Relaxed structures from a DFT study of gaseous Sc(NH2); name: amidoscandium

They can include metastable forms and fragments. An ion may have rearranged or come apart. Learned potentials proposed many of the starting structures.

The neutral form of Sc(NH2) (2 H, 1 N and 1 Sc atoms, singlet), relaxed in ωB97X-D3(BJ):
4
pbc="F F F"
Sc 0.474 -0.821 1.467
N -0.048 0.086 -0.16
H 0.247 -0.149 -1.1
H -0.672 0.884 -0.208

The cation of Sc(NH2) (2 H, 1 N and 1 Sc atoms, charge +1, doublet), relaxed in ωB97X-D3(BJ):
4
pbc="F F F"
Sc 0.485 -0.809 1.465
N -0.049 0.083 -0.15
H 0.27 -0.129 -1.091
H -0.705 0.856 -0.224

The anion of Sc(NH2) (2 H, 1 N and 1 Sc atoms, charge -1, doublet), relaxed in ωB97X-D3(BJ):
4
pbc="F F F"
Sc 0.5 -0.87 1.556
N -0.057 0.102 -0.181
H 0.261 -0.113 -1.121
H -0.703 0.881 -0.254
